Relaxed structures from a DFT study of SiMe3Cl adsorbed on amorphous InGaZnO4 with 6.9 OH per nm²

They can include metastable forms and reference structures, such as a clean host or a free molecule. Learned potentials proposed many of the starting structures, and made any amorphous part.

A slab (C3ClGa12H23In12O55SiZn12), relaxed in r2SCAN+rVV10 with the first 49 atoms held:
119
Lattice="10.829 0 0 0.3179 10.7511 0 0 0 33" pbc="T T F"
H 6.159 1.301 5.038
H 9.985 6.903 5
O 6.706 1.677 5.732
H 1.831 8.44 5.737
O 10.09 6.826 5.95
H 6.772 5.285 6.134
O 8.868 9.608 6.05
O 2.513 8.651 6.381
H 3.297 10.146 6.561
Zn 3.717 7.121 6.902
Zn 6.086 3.032 7.03
O 6.423 4.947 6.963
O 2.601 5.678 7.016
In 7.698 0.346 7.124
Zn 0.766 6.134 7.088
Ga 9.493 8.29 7.071
O 3.888 10.652 7.162
O 5.386 7.717 7.442
O 4.489 2.702 8.114
O 0.259 7.92 8.051
O 1.716 3.176 8.243
Zn 1.709 9.127 8.236
Ga 4.83 9.322 8.173
O 7.258 2.042 8.269
In 2.622 1.39 8.402
H 9.552 5.044 8.396
O 10.501 5.272 8.447
O 8.415 7.617 8.45
O 6.345 10.305 8.376
In 3.377 4.463 8.578
In 6.727 6.307 8.645
O 9.246 10.389 8.787
O 0.994 0.127 8.881
O 3.435 8.629 9.243
In 5.629 1.426 9.6
O 8.09 4.944 9.619
O 4.987 5.459 9.582
Ga 10.218 0.599 9.681
O 9.913 2.411 9.734
Zn 8.079 2.971 9.749
In 10.23 7.105 9.838
In 7.68 9.351 9.783
In 0.573 3.853 9.89
O 3.678 0.929 10.12
O 2.184 5.177 10.183
Zn 4.381 7.154 10.381
O 6.287 7.765 10.385
O 6.467 2.804 10.964
Zn 2.419 8.977 10.968
O 0.567 8.505 10.878
O 6.593 0.077 10.967
O 1.542 2.362 11.113
O 10.39 5.542 11.214
Zn 5.659 4.566 11.294
Ga 8.669 4.976 11.437
O 8.766 8.326 11.433
O 9.964 0.358 11.522
Ga 2.901 1.192 11.862
O 3.307 7.307 11.912
Ga 7.123 7.544 12.086
Ga 10.273 9.351 12.062
O 8.906 3.316 12.228
O 7.175 5.716 12.226
In 2.308 5.404 12.286
O 3.058 10.098 12.325
In 10.769 2.199 12.463
In 6.561 1.272 12.583
O 4.242 4.547 12.643
O 4.474 1.622 12.847
Zn 4.109 8.605 13.147
O 6.021 8.503 13.212
O 1.65 1.344 13.447
O 0.931 4.041 13.526
Ga 4.713 3.197 13.775
O 10.829 9.622 13.797
O 1.419 6.511 13.911
O 7.486 0.049 14.03
O 6.596 2.929 14.023
Ga 8.4 3.329 14.033
Zn 1.904 10.295 14.152
H 1.939 7.235 14.323
O 9.746 2.097 14.442
O 8.416 7.863 14.365
Ga 7.133 9.187 14.516
O 9.094 4.871 14.701
H 5.593 5.693 14.732
O 2.903 8.679 14.726
Zn 9.279 0.305 14.756
Ga 0.266 5.284 14.827
In 1.546 2.519 15.131
Zn 10.398 8.402 15.188
O 3.642 3.003 15.261
H 3.958 5.713 15.425
Ga 8.585 6.423 15.496
H 4.971 7.157 15.452
C 4.977 6.069 15.559
H 3.282 8.745 15.607
O 10.378 6.69 15.936
O 1.411 0.595 15.97
H 3.795 3.497 16.111
O 6.447 9.054 16.214
O 0.835 4.138 16.252
O 9.957 9.97 16.329
H 0.692 0.357 16.568
H 6.297 3.318 16.681
H 6.279 9.883 16.67
O 7.295 6.641 16.817
H 7.014 7.602 16.765
H 1.505 4.467 16.884
H 9.303 9.87 17.025
Si 5.755 5.676 17.217
C 6.626 4.038 17.434
H 7.712 4.141 17.364
Cl 3.542 4.382 17.858
H 6.386 3.613 18.41
H 4.33 7.195 18.536
C 5.306 6.732 18.69
H 6.043 7.513 18.881
H 5.219 6.111 19.582

A slab (C3ClGa12H23In12O55SiZn12), relaxed in r2SCAN+rVV10 with the first 49 atoms held:
119
Lattice="10.829 0 0 0.3179 10.7511 0 0 0 33" pbc="T T F"
H 6.159 1.301 5.038
H 9.985 6.903 5
O 6.706 1.677 5.732
H 1.831 8.44 5.737
O 10.09 6.826 5.95
H 6.772 5.285 6.134
O 8.868 9.608 6.05
O 2.513 8.651 6.381
H 3.297 10.146 6.561
Zn 3.717 7.121 6.902
Zn 6.086 3.032 7.03
O 6.423 4.947 6.963
O 2.601 5.678 7.016
In 7.698 0.346 7.124
Zn 0.766 6.134 7.088
Ga 9.493 8.29 7.071
O 3.888 10.652 7.162
O 5.386 7.717 7.442
O 4.489 2.702 8.114
O 0.259 7.92 8.051
O 1.716 3.176 8.243
Zn 1.709 9.127 8.236
Ga 4.83 9.322 8.173
O 7.258 2.042 8.269
In 2.622 1.39 8.402
H 9.552 5.044 8.396
O 10.501 5.272 8.447
O 8.415 7.617 8.45
O 6.345 10.305 8.376
In 3.377 4.463 8.578
In 6.727 6.307 8.645
O 9.246 10.389 8.787
O 0.994 0.127 8.881
O 3.435 8.629 9.243
In 5.629 1.426 9.6
O 8.09 4.944 9.619
O 4.987 5.459 9.582
Ga 10.218 0.599 9.681
O 9.913 2.411 9.734
Zn 8.079 2.971 9.749
In 10.23 7.105 9.838
In 7.68 9.351 9.783
In 0.573 3.853 9.89
O 3.678 0.929 10.12
O 2.184 5.177 10.183
Zn 4.381 7.154 10.381
O 6.287 7.765 10.385
O 6.467 2.804 10.964
Zn 2.419 8.977 10.968
O 0.555 8.51 10.889
O 6.586 0.076 10.972
O 1.538 2.357 11.115
O 10.4 5.539 11.208
Zn 5.675 4.571 11.29
Ga 8.68 4.981 11.438
O 9.962 0.342 11.526
O 8.753 8.313 11.486
Ga 2.894 1.189 11.864
O 3.311 7.322 11.904
Ga 7.088 7.534 12.066
Ga 10.273 9.338 12.101
O 8.904 3.299 12.194
O 7.179 5.712 12.21
In 2.324 5.432 12.277
O 3.052 10.111 12.312
In 10.748 2.184 12.441
In 6.555 1.264 12.6
O 4.268 4.597 12.656
O 4.457 1.641 12.882
O 6.013 8.422 13.229
Zn 4.099 8.621 13.16
O 1.613 1.328 13.449
O 0.99 4.073 13.511
Ga 4.732 3.232 13.765
O 1.335 6.614 13.805
O 10.759 9.6 13.861
O 6.611 2.951 14.017
Ga 8.41 3.404 14.007
O 7.754 10.75 14.035
Zn 1.861 10.298 14.193
H 1.867 7.287 14.28
O 9.73 2.139 14.448
O 9.14 5.023 14.453
Ga 6.905 9.225 14.643
Zn 9.207 0.332 14.731
Ga 0.224 5.378 14.707
O 2.905 8.738 14.728
O 8.219 7.99 14.975
In 1.507 2.567 15.084
O 3.621 3.155 15.275
Zn 10.206 8.471 15.353
H 3.487 8.904 15.483
Ga 8.538 6.318 15.68
H 3.672 3.993 15.761
Cl 4.426 6.193 15.895
O 5.598 9.569 15.868
O 1.412 0.696 16.027
O 10.364 6.683 15.966
H 5.509 10.516 16.013
O 0.941 4.286 16.172
O 10.005 10.149 16.4
H 0.609 0.458 16.515
H 6.577 5.66 16.697
O 7.508 5.54 16.916
H 0.397 4.301 16.965
H 9.347 10.107 17.099
H 1.514 7.114 17.265
H 2.452 8.608 17.456
Si 3.859 6.614 17.906
C 2.294 7.604 17.855
H 5.495 8.425 18.037
H 2.803 4.395 18.165
H 4.517 4.34 18.616
C 5.279 7.542 18.644
C 3.605 4.938 18.67
H 6.18 6.927 18.691
H 1.918 7.713 18.877
H 3.332 5.039 19.723
H 5.024 7.866 19.657

A slab (C3ClGa12H23In12O55SiZn12), relaxed in r2SCAN+rVV10 with the first 49 atoms held:
119
Lattice="10.829 0 0 0.3179 10.7511 0 0 0 33" pbc="T T F"
H 6.159 1.301 5.038
H 9.985 6.903 5
O 6.706 1.677 5.732
H 1.831 8.44 5.737
O 10.09 6.826 5.95
H 6.772 5.285 6.134
O 8.868 9.608 6.05
O 2.513 8.651 6.381
H 3.297 10.146 6.561
Zn 3.717 7.121 6.902
Zn 6.086 3.032 7.03
O 6.423 4.947 6.963
O 2.601 5.678 7.016
In 7.698 0.346 7.124
Zn 0.766 6.134 7.088
Ga 9.493 8.29 7.071
O 3.888 10.652 7.162
O 5.386 7.717 7.442
O 4.489 2.702 8.114
O 0.259 7.92 8.051
O 1.716 3.176 8.243
Zn 1.709 9.127 8.236
Ga 4.83 9.322 8.173
O 7.258 2.042 8.269
In 2.622 1.39 8.402
H 9.552 5.044 8.396
O 10.501 5.272 8.447
O 8.415 7.617 8.45
O 6.345 10.305 8.376
In 3.377 4.463 8.578
In 6.727 6.307 8.645
O 9.246 10.389 8.787
O 0.994 0.127 8.881
O 3.435 8.629 9.243
In 5.629 1.426 9.6
O 8.09 4.944 9.619
O 4.987 5.459 9.582
Ga 10.218 0.599 9.681
O 9.913 2.411 9.734
Zn 8.079 2.971 9.749
In 10.23 7.105 9.838
In 7.68 9.351 9.783
In 0.573 3.853 9.89
O 3.678 0.929 10.12
O 2.184 5.177 10.183
Zn 4.381 7.154 10.381
O 6.287 7.765 10.385
O 6.467 2.804 10.964
Zn 2.419 8.977 10.968
O 0.566 8.503 10.878
O 6.584 0.075 10.973
O 1.537 2.358 11.113
O 10.403 5.542 11.213
Zn 5.68 4.577 11.286
Ga 8.68 4.987 11.432
O 8.768 8.32 11.442
O 9.957 0.34 11.521
Ga 2.887 1.188 11.86
O 3.295 7.319 11.901
Ga 7.118 7.55 12.087
Ga 10.282 9.333 12.083
O 8.91 3.307 12.185
O 7.187 5.721 12.217
In 2.299 5.433 12.278
O 3.047 10.107 12.324
In 10.748 2.175 12.437
In 6.522 1.243 12.605
O 4.26 4.616 12.646
O 4.438 1.652 12.877
O 6 8.484 13.192
Zn 4.096 8.611 13.15
O 1.622 1.332 13.446
O 0.952 4.065 13.523
Ga 4.724 3.248 13.744
O 10.812 9.608 13.825
O 1.351 6.575 13.859
O 6.592 2.939 13.997
Ga 8.394 3.355 13.982
O 7.397 0.032 14.093
Zn 1.896 10.293 14.192
H 1.878 7.27 14.308
O 9.717 2.096 14.422
O 8.37 7.924 14.474
O 9.112 4.916 14.568
Ga 7.002 9.165 14.593
Zn 9.216 0.289 14.716
O 2.929 8.697 14.744
Ga 0.207 5.348 14.76
In 1.496 2.559 15.084
O 3.603 3.191 15.245
Zn 10.275 8.423 15.26
Ga 8.473 6.383 15.503
H 3.433 8.798 15.561
H 3.71 3.92 15.865
O 1.422 0.681 16.015
O 10.295 6.67 15.951
O 5.976 9.004 16.082
O 0.957 4.264 16.197
O 10.017 10.066 16.337
H 6.18 2.328 16.37
H 0.622 0.417 16.495
O 7.095 6.067 16.601
H 6.582 6.885 16.684
H 6.149 9.687 16.738
H 9.29 2.447 16.829
H 0.411 4.24 16.989
H 9.4 10.084 17.077
H 6.102 3.89 17.196
C 6.066 2.805 17.347
H 5.092 2.523 17.751
C 9.099 2.829 17.836
H 9.104 3.924 17.794
Si 7.433 2.307 18.483
H 9.906 2.495 18.493
Cl 7.407 0.194 18.563
C 7.18 2.888 20.226
H 7.169 3.981 20.249
H 6.23 2.532 20.626
H 7.978 2.541 20.885

A slab (C3ClGa12H23In12O55SiZn12), relaxed in r2SCAN+rVV10 with the first 49 atoms held:
119
Lattice="10.829 0 0 0.3179 10.7511 0 0 0 33" pbc="T T F"
H 6.159 1.301 5.038
H 9.985 6.903 5
O 6.706 1.677 5.732
H 1.831 8.44 5.737
O 10.09 6.826 5.95
H 6.772 5.285 6.134
O 8.868 9.608 6.05
O 2.513 8.651 6.381
H 3.297 10.146 6.561
Zn 3.717 7.121 6.902
Zn 6.086 3.032 7.03
O 6.423 4.947 6.963
O 2.601 5.678 7.016
In 7.698 0.346 7.124
Zn 0.766 6.134 7.088
Ga 9.493 8.29 7.071
O 3.888 10.652 7.162
O 5.386 7.717 7.442
O 4.489 2.702 8.114
O 0.259 7.92 8.051
O 1.716 3.176 8.243
Zn 1.709 9.127 8.236
Ga 4.83 9.322 8.173
O 7.258 2.042 8.269
In 2.622 1.39 8.402
H 9.552 5.044 8.396
O 10.501 5.272 8.447
O 8.415 7.617 8.45
O 6.345 10.305 8.376
In 3.377 4.463 8.578
In 6.727 6.307 8.645
O 9.246 10.389 8.787
O 0.994 0.127 8.881
O 3.435 8.629 9.243
In 5.629 1.426 9.6
O 8.09 4.944 9.619
O 4.987 5.459 9.582
Ga 10.218 0.599 9.681
O 9.913 2.411 9.734
Zn 8.079 2.971 9.749
In 10.23 7.105 9.838
In 7.68 9.351 9.783
In 0.573 3.853 9.89
O 3.678 0.929 10.12
O 2.184 5.177 10.183
Zn 4.381 7.154 10.381
O 6.287 7.765 10.385
O 6.467 2.804 10.964
Zn 2.419 8.977 10.968
O 0.568 8.5 10.884
O 6.59 0.079 10.972
O 1.543 2.356 11.105
O 10.395 5.535 11.211
Zn 5.675 4.578 11.291
Ga 8.675 4.973 11.441
O 8.77 8.32 11.436
O 9.96 0.34 11.518
Ga 2.897 1.19 11.862
O 3.301 7.316 11.905
Ga 7.123 7.546 12.086
Ga 10.278 9.335 12.081
O 8.893 3.291 12.201
O 7.179 5.718 12.213
In 2.307 5.427 12.279
O 3.052 10.104 12.325
In 10.751 2.177 12.421
In 6.549 1.271 12.592
O 4.262 4.602 12.659
O 4.456 1.645 12.874
Zn 4.106 8.613 13.144
O 6.007 8.494 13.189
O 1.635 1.338 13.44
O 0.961 4.071 13.511
Ga 4.725 3.234 13.76
O 1.345 6.582 13.848
O 10.815 9.622 13.822
O 6.597 2.938 14.031
Ga 8.406 3.343 14.019
O 7.44 0.05 14.061
Zn 1.896 10.296 14.172
H 1.874 7.278 14.295
O 9.771 2.105 14.41
O 8.379 7.915 14.424
O 9.113 4.94 14.521
Ga 7.047 9.187 14.554
Zn 9.239 0.319 14.743
Ga 0.207 5.349 14.745
O 2.917 8.689 14.73
In 1.458 2.555 15.079
O 3.585 3.151 15.249
Zn 10.287 8.413 15.222
Ga 8.481 6.389 15.48
H 3.373 8.757 15.575
H 3.744 3.812 15.931
O 10.297 6.675 15.939
O 1.408 0.667 16.004
O 6.137 9.079 16.127
O 0.9 4.246 16.201
O 9.965 10.03 16.343
H 0.63 0.414 16.521
H 5.945 9.937 16.513
O 7.102 6.171 16.604
H 6.631 7.015 16.678
H 0.271 4.183 16.929
H 9.315 9.987 17.049
H 5.463 2.55 17.102
H 5.804 4.302 17.101
Cl 8.752 2.79 17.274
C 5.679 3.416 17.731
H 4.833 3.572 18.407
Si 7.241 3.169 18.694
H 7.839 5.523 18.946
H 6.933 0.76 19.172
C 7.753 4.68 19.635
C 7.176 1.646 19.762
H 8.707 4.534 20.145
H 8.13 1.471 20.262
H 7 4.928 20.389
H 6.407 1.756 20.532

A slab (C3ClGa12H23In12O55SiZn12), relaxed in r2SCAN+rVV10 with the first 49 atoms held:
119
Lattice="10.829 0 0 0.3179 10.7511 0 0 0 33" pbc="T T F"
H 6.159 1.301 5.038
H 9.985 6.903 5
O 6.706 1.677 5.732
H 1.831 8.44 5.737
O 10.09 6.826 5.95
H 6.772 5.285 6.134
O 8.868 9.608 6.05
O 2.513 8.651 6.381
H 3.297 10.146 6.561
Zn 3.717 7.121 6.902
Zn 6.086 3.032 7.03
O 6.423 4.947 6.963
O 2.601 5.678 7.016
In 7.698 0.346 7.124
Zn 0.766 6.134 7.088
Ga 9.493 8.29 7.071
O 3.888 10.652 7.162
O 5.386 7.717 7.442
O 4.489 2.702 8.114
O 0.259 7.92 8.051
O 1.716 3.176 8.243
Zn 1.709 9.127 8.236
Ga 4.83 9.322 8.173
O 7.258 2.042 8.269
In 2.622 1.39 8.402
H 9.552 5.044 8.396
O 10.501 5.272 8.447
O 8.415 7.617 8.45
O 6.345 10.305 8.376
In 3.377 4.463 8.578
In 6.727 6.307 8.645
O 9.246 10.389 8.787
O 0.994 0.127 8.881
O 3.435 8.629 9.243
In 5.629 1.426 9.6
O 8.09 4.944 9.619
O 4.987 5.459 9.582
Ga 10.218 0.599 9.681
O 9.913 2.411 9.734
Zn 8.079 2.971 9.749
In 10.23 7.105 9.838
In 7.68 9.351 9.783
In 0.573 3.853 9.89
O 3.678 0.929 10.12
O 2.184 5.177 10.183
Zn 4.381 7.154 10.381
O 6.287 7.765 10.385
O 6.467 2.804 10.964
Zn 2.419 8.977 10.968
O 0.557 8.517 10.873
O 6.563 0.061 10.979
O 1.554 2.372 11.133
O 10.41 5.545 11.204
Zn 5.657 4.55 11.266
Ga 8.691 4.983 11.423
O 9.969 0.333 11.528
O 8.755 8.307 11.472
Ga 2.92 1.198 11.888
O 3.279 7.305 11.897
Ga 7.099 7.532 12.043
Ga 10.275 9.327 12.095
O 8.951 3.335 12.208
O 7.197 5.712 12.204
In 2.286 5.421 12.286
O 3.105 10.1 12.306
In 10.765 2.167 12.448
In 6.488 1.205 12.633
O 4.285 4.653 12.66
O 4.443 1.752 12.92
O 5.989 8.321 13.244
Zn 4.077 8.589 13.17
O 1.611 1.264 13.445
O 0.972 4.042 13.536
Ga 4.862 3.364 13.827
O 1.17 6.575 13.785
O 10.71 9.503 13.87
O 6.683 2.84 14.015
Ga 8.452 3.368 14.007
O 7.731 10.626 14.014
H 5.773 5.915 14.08
Zn 1.823 10.238 14.222
H 1.682 7.264 14.261
O 9.727 2.076 14.42
O 9.08 5.013 14.617
Zn 9.179 0.285 14.702
O 2.844 8.634 14.704
Ga 6.878 9.132 14.659
Ga 10.984 5.315 14.778
O 6.02 5.485 14.909
O 8.129 7.788 15.004
In 1.615 2.534 15.054
O 3.681 3.23 15.29
Zn 10.001 8.347 15.32
Ga 7.693 6.039 15.436
H 3.367 8.753 15.509
H 3.786 3.968 15.903
O 5.554 9.399 15.865
O 1.445 0.657 16.008
O 0.847 4.146 16.155
O 10.693 6.742 16.163
H 5.531 10.296 16.209
O 9.911 10.059 16.339
H 0.649 0.467 16.523
H 0.331 4.071 16.963
H 9.298 10.073 17.079
H 2.712 7.297 17.316
H 1.863 8.851 17.322
Cl 7.765 5.454 17.532
Si 0.287 6.986 17.767
C 1.926 7.874 17.81
H 8.883 8.101 18.043
H 1.36 4.849 18.565
C 9.809 8.035 18.618
H 10.403 4.768 18.703
C 0.453 5.416 18.777
H 2.241 8.044 18.843
H 10.184 9.041 18.82
H 9.536 7.583 19.574
H 0.511 5.725 19.825

A slab (C3ClGa12H23In12O55SiZn12), relaxed in r2SCAN+rVV10 with the first 49 atoms held:
119
Lattice="10.829 0 0 0.3179 10.7511 0 0 0 33" pbc="T T F"
H 6.159 1.301 5.038
H 9.985 6.903 5
O 6.706 1.677 5.732
H 1.831 8.44 5.737
O 10.09 6.826 5.95
H 6.772 5.285 6.134
O 8.868 9.608 6.05
O 2.513 8.651 6.381
H 3.297 10.146 6.561
Zn 3.717 7.121 6.902
Zn 6.086 3.032 7.03
O 6.423 4.947 6.963
O 2.601 5.678 7.016
In 7.698 0.346 7.124
Zn 0.766 6.134 7.088
Ga 9.493 8.29 7.071
O 3.888 10.652 7.162
O 5.386 7.717 7.442
O 4.489 2.702 8.114
O 0.259 7.92 8.051
O 1.716 3.176 8.243
Zn 1.709 9.127 8.236
Ga 4.83 9.322 8.173
O 7.258 2.042 8.269
In 2.622 1.39 8.402
H 9.552 5.044 8.396
O 10.501 5.272 8.447
O 8.415 7.617 8.45
O 6.345 10.305 8.376
In 3.377 4.463 8.578
In 6.727 6.307 8.645
O 9.246 10.389 8.787
O 0.994 0.127 8.881
O 3.435 8.629 9.243
In 5.629 1.426 9.6
O 8.09 4.944 9.619
O 4.987 5.459 9.582
Ga 10.218 0.599 9.681
O 9.913 2.411 9.734
Zn 8.079 2.971 9.749
In 10.23 7.105 9.838
In 7.68 9.351 9.783
In 0.573 3.853 9.89
O 3.678 0.929 10.12
O 2.184 5.177 10.183
Zn 4.381 7.154 10.381
O 6.287 7.765 10.385
O 6.467 2.804 10.964
Zn 2.419 8.977 10.968
O 0.57 8.483 10.933
O 6.599 0.102 10.955
O 1.535 2.373 11.242
O 10.403 5.521 11.207
Zn 5.689 4.6 11.274
Ga 8.675 4.974 11.436
O 8.786 8.323 11.366
O 10.031 0.328 11.544
Ga 2.917 1.244 11.829
O 3.276 7.346 11.888
Ga 10.241 9.313 12.117
O 8.901 3.28 12.179
O 7.159 5.707 12.181
Ga 7.163 7.562 12.169
In 2.278 5.45 12.259
O 2.958 10.195 12.296
In 6.499 1.302 12.568
In 10.74 2.164 12.552
O 4.239 4.648 12.616
O 4.398 1.705 12.897
O 5.913 8.671 13.047
Zn 4.063 8.638 13.115
O 0.953 4.096 13.537
Ga 4.728 3.318 13.744
O 1.256 6.639 13.733
O 1.528 1.337 13.759
O 10.708 9.617 13.905
Zn 1.765 10.215 13.903
O 7.377 0.101 14.002
O 6.562 2.984 13.997
Ga 8.356 3.377 13.976
O 8.136 7.822 13.976
H 1.77 7.36 14.156
O 9.085 4.978 14.427
Ga 7.004 9.226 14.425
O 9.649 2.136 14.478
O 2.808 8.713 14.61
Ga 10.953 5.451 14.664
Zn 9.12 0.362 14.814
In 1.56 2.778 15.185
Ga 8.377 6.491 15.232
O 3.673 3.33 15.287
H 3.055 8.725 15.537
Zn 10.511 8.603 15.612
O 10.139 6.791 15.799
H 3.868 4.035 15.914
O 0.949 4.553 16.16
O 6.435 9.086 16.154
O 6.985 6.175 16.31
O 9.385 9.998 16.386
H 6.566 7.018 16.533
H 6.059 9.908 16.485
H 2.643 6.402 16.634
H 8.492 9.737 16.65
O 1.241 9.071 16.919
H 0.434 4.523 16.973
H 3.979 7.489 17.086
H 1.254 10.041 17.064
Cl 1.355 1.38 17.178
C 3.087 6.972 17.455
H 3.428 6.253 18.206
H 10.69 6.686 18.175
Si 1.84 8.136 18.204
H 3.439 9.886 18.924
C 0.413 7.22 18.953
H 10.546 7.911 19.435
C 2.638 9.314 19.398
H 0.75 6.502 19.704
H 1.915 10.028 19.799
H 3.071 8.767 20.239

A slab (C3ClGa12H23In12O55SiZn12), relaxed in r2SCAN+rVV10 with the first 49 atoms held:
119
Lattice="10.829 0 0 0.3179 10.7511 0 0 0 33" pbc="T T F"
H 6.159 1.301 5.038
H 9.985 6.903 5
O 6.706 1.677 5.732
H 1.831 8.44 5.737
O 10.09 6.826 5.95
H 6.772 5.285 6.134
O 8.868 9.608 6.05
O 2.513 8.651 6.381
H 3.297 10.146 6.561
Zn 3.717 7.121 6.902
Zn 6.086 3.032 7.03
O 6.423 4.947 6.963
O 2.601 5.678 7.016
In 7.698 0.346 7.124
Zn 0.766 6.134 7.088
Ga 9.493 8.29 7.071
O 3.888 10.652 7.162
O 5.386 7.717 7.442
O 4.489 2.702 8.114
O 0.259 7.92 8.051
O 1.716 3.176 8.243
Zn 1.709 9.127 8.236
Ga 4.83 9.322 8.173
O 7.258 2.042 8.269
In 2.622 1.39 8.402
H 9.552 5.044 8.396
O 10.501 5.272 8.447
O 8.415 7.617 8.45
O 6.345 10.305 8.376
In 3.377 4.463 8.578
In 6.727 6.307 8.645
O 9.246 10.389 8.787
O 0.994 0.127 8.881
O 3.435 8.629 9.243
In 5.629 1.426 9.6
O 8.09 4.944 9.619
O 4.987 5.459 9.582
Ga 10.218 0.599 9.681
O 9.913 2.411 9.734
Zn 8.079 2.971 9.749
In 10.23 7.105 9.838
In 7.68 9.351 9.783
In 0.573 3.853 9.89
O 3.678 0.929 10.12
O 2.184 5.177 10.183
Zn 4.381 7.154 10.381
O 6.287 7.765 10.385
O 6.467 2.804 10.964
Zn 2.419 8.977 10.968
O 6.63 0.12 10.947
O 0.568 8.487 10.939
O 1.536 2.389 11.238
O 10.402 5.523 11.208
Zn 5.682 4.597 11.292
Ga 8.67 4.982 11.431
O 8.79 8.32 11.372
O 10.025 0.335 11.551
Ga 2.909 1.245 11.834
O 3.265 7.331 11.875
Ga 10.236 9.318 12.113
O 8.9 3.308 12.213
O 7.162 5.712 12.189
Ga 7.169 7.568 12.179
In 2.283 5.433 12.261
O 2.969 10.191 12.282
In 10.737 2.186 12.545
In 6.497 1.307 12.572
O 4.237 4.634 12.648
O 4.401 1.695 12.894
O 5.918 8.693 12.989
Zn 4.077 8.622 13.086
O 0.93 4.085 13.559
O 1.541 1.324 13.716
O 1.29 6.628 13.74
Ga 4.704 3.29 13.776
O 10.702 9.645 13.915
Zn 1.807 10.203 13.904
O 7.354 0.073 13.994
O 6.558 2.993 14.008
Ga 8.354 3.421 14.009
O 8.105 7.849 14.008
H 1.839 7.315 14.175
Ga 6.918 9.226 14.449
O 9.64 2.145 14.493
O 9.1 5.003 14.533
O 2.841 8.678 14.588
Zn 9.115 0.339 14.687
Ga 10.981 5.461 14.691
In 1.473 2.72 15.199
O 3.61 3.253 15.305
Ga 8.44 6.576 15.295
H 3.259 8.797 15.448
Zn 10.694 8.667 15.646
O 10.229 6.873 15.801
H 3.758 3.987 15.913
O 5.87 9.028 15.925
O 0.967 4.543 16.184
O 7.104 6.315 16.455
H 6.542 7.104 16.459
O 0.987 1.355 16.718
O 1.321 9.584 16.712
H 6.21 9.559 16.652
Cl 9.062 10.039 16.732
H 1.297 10.635 16.715
H 2.344 6.727 16.892
H 0.492 4.631 17.016
H 0.121 1.585 17.073
H 3.866 7.631 17.066
C 2.926 7.368 17.561
Si 1.949 8.859 18.102
H 3.821 10.454 18.243
H 3.187 6.768 18.438
H 10.696 7.64 18.621
C 3.035 10.121 18.925
H 2.149 0.252 19.228
C 0.518 8.33 19.165
H 10.739 9.184 19.47
H 3.516 9.702 19.812
H 0.866 7.822 20.068
